Relaxed structures: P63/mmc Nd(0001) on Pnnm CrB4(001)

9 cells of Nd(0001) on 4 of CrB4(001), with [2-1-10] along [210]; the film is strained by −1.5% and −1.8% in the plane and +2.2% along its normal. The learned potential PET-MAD placed the film on the substrate, for up to three pairs of terminations. DFT then relaxed up to 6 Å on each side of the interface, with the rest of the substrate held and the rest of the film rigid, and the same atoms of each slab alone.

The interface (B112Cr28Nd36), relaxed in r2SCAN+rVV10:
176
Lattice="9.4122 5.4516 0 -9.4122 5.4516 0 0 0 33.6" pbc="T T F"
Cr 0.002 0 7.1
B -0.994 1.749 7.079
B -3.705 3.704 7.075
B 1.001 3.704 7.075
B 5.707 3.704 7.075
Cr -4.705 5.452 7.1
Cr 0.002 5.452 7.1
Cr 4.708 5.452 7.1
B -5.7 7.2 7.079
B -0.994 7.2 7.079
B 3.712 7.2 7.079
B 1.001 9.155 7.075
B 0.652 2.087 7.153
B -5.357 3.367 7.156
B -0.65 3.367 7.156
B 4.056 3.367 7.156
B -4.054 7.538 7.153
B 0.652 7.538 7.153
B 5.358 7.538 7.153
B -0.65 8.819 7.156
B -7.791 4.74 8.326
B -3.085 4.74 8.326
B 1.622 4.74 8.326
B 6.328 4.74 8.326
B -6.33 6.162 8.319
B -1.624 6.162 8.319
B 3.082 6.162 8.319
B 7.789 6.162 8.319
B 1.283 0.981 8.354
Cr -2.351 2.726 8.407
Cr 2.355 2.726 8.407
B -5.988 4.471 8.354
B -1.282 4.471 8.354
B 3.424 4.471 8.354
B -3.423 6.433 8.354
B 1.283 6.433 8.354
B 5.989 6.433 8.354
Cr -2.351 8.177 8.407
Cr 2.355 8.177 8.407
B -1.282 9.923 8.354
Cr 0.001 0.001 9.814
B -1.078 1.735 9.8
B 0.756 2.022 9.799
B -5.462 3.431 9.799
B -0.756 3.431 9.799
B 3.95 3.431 9.799
B -3.627 3.717 9.799
B 1.079 3.717 9.799
B 5.785 3.717 9.799
Cr -4.705 5.452 9.814
Cr 0.001 5.452 9.814
Cr 4.708 5.452 9.814
B -5.784 7.187 9.8
B -1.078 7.187 9.8
B 3.628 7.187 9.8
B -3.95 7.473 9.799
B 0.756 7.473 9.799
B 5.462 7.473 9.799
B -0.756 8.882 9.799
B 1.079 9.169 9.799
B 1.292 0.982 11.206
Cr -2.353 2.726 11.206
Cr 2.353 2.726 11.206
B -5.998 4.47 11.206
B -1.292 4.47 11.206
B 3.414 4.47 11.206
B -7.827 4.734 11.206
B -3.121 4.734 11.206
B 1.585 4.734 11.206
B 6.291 4.734 11.206
B -6.291 6.169 11.206
B -1.585 6.169 11.206
B 3.121 6.169 11.206
B 7.827 6.169 11.206
B -3.414 6.434 11.206
B 1.292 6.434 11.206
B 5.998 6.434 11.206
Cr -2.353 8.177 11.206
Cr 2.353 8.177 11.206
B -1.292 9.921 11.206
B -1.063 1.74 12.623
B 0.764 2.014 12.618
B -5.47 3.438 12.619
B -0.765 3.447 12.614
B 3.921 3.457 12.63
B -3.643 3.712 12.625
B 1.072 3.721 12.635
B 5.762 3.704 12.629
Cr -4.699 5.45 12.618
Cr 0.003 5.453 12.624
Cr 4.703 5.45 12.624
Cr 9.405 5.453 12.619
B -5.76 7.197 12.63
B -1.056 7.199 12.63
B 3.636 7.182 12.636
B -3.925 7.446 12.628
B 0.785 7.445 12.632
B 5.473 7.457 12.616
B -0.781 8.909 12.628
B 1.054 9.156 12.63
B 1.308 0.976 14.036
Cr -2.352 2.726 13.998
Cr 2.353 2.721 14.02
B -6.013 4.476 14.039
Cr -2.355 8.177 14.027
Cr 2.354 8.182 14.018
B -1.305 4.485 14.053
B 3.398 4.478 14.084
B -7.809 4.74 14.056
B -3.132 4.717 14.092
B 1.583 4.724 14.117
B 6.279 4.721 14.086
B -6.307 6.166 14.058
B -1.571 6.186 14.091
B 3.125 6.18 14.117
B 7.837 6.184 14.087
B -3.398 6.415 14.079
B 1.311 6.425 14.085
B 6.011 6.421 14.056
B -1.309 9.938 14.076
B 0.66 2.079 15.279
B -5.366 3.375 15.286
B -0.729 3.432 15.319
B -5.635 7.243 15.309
B 5.445 7.469 15.332
B 0.919 9.106 15.285
B 5.677 3.681 15.402
Cr -4.765 5.428 15.397
Cr 4.717 5.447 15.403
Cr -9.359 5.473 15.393
Cr -0.01 5.456 15.406
B -0.963 7.227 15.408
B -3.923 7.458 15.41
B -0.788 8.902 15.422
B -1.021 1.789 15.454
B 3.878 3.461 15.47
B -3.683 3.662 15.463
B 1.03 3.691 15.537
B 3.681 7.214 15.538
B 0.835 7.437 15.48
Nd 7.222 5.366 17.079
Nd -2.522 5.561 17.073
Nd 2.232 1.585 17.297
Nd 2.363 5.453 17.264
Nd 2.443 9.328 17.274
Nd -0.447 3.14 17.91
Nd 5.08 3.058 17.906
Nd -0.385 7.814 17.948
Nd 5.12 7.79 17.933
Nd -5.413 6.023 20.506
Nd 0.616 10.058 20.568
Nd -2.434 4.329 20.775
Nd 3.819 4.502 20.785
Nd 0.669 6.098 20.784
Nd 6.959 6.196 20.782
Nd 0.897 2.534 20.892
Nd -2.493 8.018 20.882
Nd 3.547 8.047 20.884
Nd -0.265 0.802 23.758
Nd -3.402 2.619 23.758
Nd 2.873 2.619 23.758
Nd -6.54 4.436 23.758
Nd -0.265 4.436 23.758
Nd 6.01 4.436 23.758
Nd -3.402 6.254 23.758
Nd 2.873 6.254 23.758
Nd -0.265 8.071 23.758
Nd -1.316 2.618 26.658
Nd -4.454 4.436 26.658
Nd 1.821 4.436 26.658
Nd -7.591 6.253 26.658
Nd -1.316 6.253 26.658
Nd 4.959 6.253 26.658
Nd -4.454 8.07 26.658
Nd 1.821 8.07 26.658
Nd -1.316 9.887 26.658

The strained slab of P63/mmc Nd(0001) alone (Nd36), relaxed in r2SCAN+rVV10:
36
Lattice="9.4122 5.4516 0 -9.4122 5.4516 0 0 0 22.4" pbc="T T F"
Nd -1.333 0.785 6.749
Nd -4.482 2.597 6.766
Nd 1.791 2.596 6.761
Nd -7.599 4.424 6.776
Nd -1.32 4.42 6.799
Nd 4.958 4.42 6.793
Nd -4.469 6.237 6.751
Nd 1.802 6.238 6.752
Nd -1.342 8.048 6.771
Nd -0.344 2.603 9.59
Nd -3.486 4.419 9.603
Nd 2.792 4.422 9.598
Nd -6.619 6.254 9.617
Nd -0.345 6.256 9.626
Nd 5.928 6.255 9.62
Nd -3.481 8.053 9.59
Nd 2.793 8.053 9.587
Nd -0.344 9.873 9.599
Nd 0.645 0.808 12.71
Nd -2.493 2.626 12.71
Nd 3.782 2.626 12.71
Nd -5.63 4.443 12.71
Nd 0.645 4.443 12.71
Nd 6.919 4.443 12.71
Nd -2.493 6.26 12.71
Nd 3.782 6.26 12.71
Nd 0.645 8.077 12.71
Nd -0.407 2.625 15.61
Nd -3.544 4.442 15.61
Nd 2.731 4.442 15.61
Nd -6.682 6.259 15.61
Nd -0.407 6.259 15.61
Nd 5.868 6.259 15.61
Nd -3.544 8.076 15.61
Nd 2.731 8.076 15.61
Nd -0.407 9.893 15.61
